Relaxed surfaces of PtFe2Pd2 (P4/m)

Miller indices refer to the conventional cell with roughly a = 6.1 Å, c = 3.8 Å. A slab's termination, or an adsorbate's site, needn't be the most stable one. Unless it was free, the lattice is the bulk crystal's, which may come from another functional.

A (121) slab with O added as an adsorbate (16 Fe, 1 O, 16 Pd and 8 Pt atoms, net moment 61.8 μB), relaxed in r2SCAN with the first 20 atoms held:
41
Lattice="7.1796 0 0 -3.1794 8.867 0 0 0 20.9645" pbc="T T F"
Pd 3.488 1.983 5.863
Pd 1.429 3.759 5.888
Pt 3.992 4.655 5.907
Pd -0.553 5.62 5.875
Pd 4.517 7.421 5.879
Pt 5.625 0.311 5.956
Fe 1.996 6.437 6.013
Fe 0.904 1.142 6.095
Fe 6.01 2.924 6.054
Fe -0.087 8.219 6.057
Fe 5.053 1.73 8.05
Fe 3.036 3.476 7.994
Fe 0.902 5.287 8.015
Pt -1.178 7.054 8.086
Pd 1.417 7.915 8.139
Fe 3.956 8.815 8.065
Pd 2.512 0.877 8.156
Pt 0.477 2.676 8.2
Pd 5.557 4.376 8.175
Pd 3.458 6.13 8.187
Pt 2.351 4.817 10.245
Pd 6.558 1.36 10.279
Pd 4.451 3.112 10.287
Pd 0.313 6.623 10.307
Pt 3.996 0.447 10.388
Fe 4.963 5.753 10.388
Fe 2.86 7.551 10.381
Pd -1.774 8.441 10.356
Fe 1.938 2.213 10.462
Fe -0.193 4.018 10.459
Fe 4.003 4.555 12.408
Fe 1.894 6.34 12.362
Fe 0.802 1.083 12.535
Pt 6.055 2.855 12.535
Pt 4.317 7.086 12.48
Fe -0.209 8.097 12.469
Pd 5.539 0.087 12.554
Pd 3.497 2.005 12.635
Pd 1.42 3.778 12.571
Pd -0.663 5.511 12.595
O 2.217 0.508 13.586

A (121) slab with O added as an adsorbate (16 Fe, 1 O, 16 Pd and 8 Pt atoms, net moment 61.6 μB), relaxed in r2SCAN with the first 20 atoms held:
41
Lattice="7.1796 0 0 -3.1794 8.867 0 0 0 20.9645" pbc="T T F"
Pd 3.488 1.983 5.863
Pd 1.429 3.759 5.888
Pt 3.992 4.655 5.907
Pd -0.553 5.62 5.875
Pd 4.517 7.421 5.879
Pt 5.625 0.311 5.956
Fe 1.996 6.437 6.013
Fe 0.904 1.142 6.095
Fe 6.01 2.924 6.054
Fe -0.087 8.219 6.057
Fe 5.053 1.73 8.05
Fe 3.036 3.476 7.994
Fe 0.902 5.287 8.015
Pt -1.178 7.054 8.086
Pd 1.417 7.915 8.139
Fe 3.956 8.815 8.065
Pd 2.512 0.877 8.156
Pt 0.477 2.676 8.2
Pd 5.557 4.376 8.175
Pd 3.458 6.13 8.187
Pd 6.546 1.355 10.277
Pd 4.448 3.113 10.273
Pt 2.385 4.863 10.298
Pd 0.321 6.615 10.31
Pd -1.759 8.462 10.317
Pt 4.008 0.439 10.39
Fe 1.923 2.237 10.437
Fe -0.186 4.017 10.447
Fe 4.961 5.775 10.396
Fe 2.86 7.57 10.414
Fe 0.84 1.096 12.429
Fe 4.008 4.566 12.391
Fe 1.907 6.331 12.447
Pt 6.028 2.854 12.534
Pt 4.392 7.204 12.477
Fe -0.302 8.165 12.471
Pd 5.594 0.198 12.636
Pd 3.384 1.926 12.565
Pd 1.393 3.759 12.573
Pd -0.728 5.479 12.572
O 1.078 7.559 13.552

A (121) slab with O added as an adsorbate (16 Fe, 1 O, 16 Pd and 8 Pt atoms, net moment 61.6 μB), relaxed in r2SCAN with the first 20 atoms held:
41
Lattice="7.1796 0 0 -3.1794 8.867 0 0 0 20.9645" pbc="T T F"
Pd 3.488 1.983 5.863
Pd 1.429 3.759 5.888
Pt 3.992 4.655 5.907
Pd -0.553 5.62 5.875
Pd 4.517 7.421 5.879
Pt 5.625 0.311 5.956
Fe 1.996 6.437 6.013
Fe 0.904 1.142 6.095
Fe 6.01 2.924 6.054
Fe -0.087 8.219 6.057
Fe 5.053 1.73 8.05
Fe 3.036 3.476 7.994
Fe 0.902 5.287 8.015
Pt -1.178 7.054 8.086
Pd 1.417 7.915 8.139
Fe 3.956 8.815 8.065
Pd 2.512 0.877 8.156
Pt 0.477 2.676 8.2
Pd 5.557 4.376 8.175
Pd 3.458 6.13 8.187
Pt 2.329 4.794 10.23
Pd 6.55 1.358 10.281
Pd 4.451 3.113 10.27
Pd 0.308 6.616 10.306
Pd -1.79 8.425 10.348
Pt 3.99 0.437 10.382
Fe 1.926 2.189 10.449
Fe 4.931 5.769 10.415
Fe 2.862 7.538 10.411
Fe -0.215 4.014 10.462
Fe 3.976 4.563 12.394
Fe 1.917 6.317 12.354
Fe 0.778 1.092 12.531
Fe -0.184 8.111 12.466
Pd 5.483 0.079 12.574
Pd 3.438 1.964 12.569
Pt 6.024 2.844 12.551
Pd 1.397 3.739 12.561
Pd -0.662 5.488 12.582
Pt 4.302 7.076 12.571
O -1.557 8.669 13.573

A (121) slab (16 Fe, 16 Pd and 8 Pt atoms, net moment 61.3 μB), relaxed in r2SCAN with the first 20 atoms held:
40
Lattice="7.1796 0 0 -3.1794 8.867 0 0 0 20.9645" pbc="T T F"
Pd 3.488 1.983 5.863
Pd 1.429 3.759 5.888
Pt 3.992 4.655 5.907
Pd -0.553 5.62 5.875
Pd 4.517 7.421 5.879
Pt 5.625 0.311 5.956
Fe 1.996 6.437 6.013
Fe 0.904 1.142 6.095
Fe 6.01 2.924 6.054
Fe -0.087 8.219 6.057
Fe 5.053 1.73 8.05
Fe 3.036 3.476 7.994
Fe 0.902 5.287 8.015
Pt -1.178 7.054 8.086
Pd 1.417 7.915 8.139
Fe 3.956 8.815 8.065
Pd 2.512 0.877 8.156
Pt 0.477 2.676 8.2
Pd 5.557 4.376 8.175
Pd 3.458 6.13 8.187
Pd 6.547 1.363 10.277
Pd 4.447 3.117 10.288
Pt 2.356 4.825 10.271
Pd 0.316 6.618 10.307
Pd -1.77 8.448 10.325
Pt 4.003 0.442 10.376
Fe 1.923 2.216 10.446
Fe 4.96 5.763 10.413
Fe 2.865 7.551 10.4
Fe -0.206 4.02 10.471
Fe 0.829 1.062 12.449
Fe 4.002 4.568 12.407
Fe 1.917 6.358 12.372
Fe -0.262 8.142 12.404
Pt 4.378 7.182 12.505
Pd 5.491 0.079 12.585
Pd 3.378 1.876 12.584
Pt 6.016 2.839 12.557
Pd 1.399 3.74 12.579
Pd -0.663 5.513 12.605
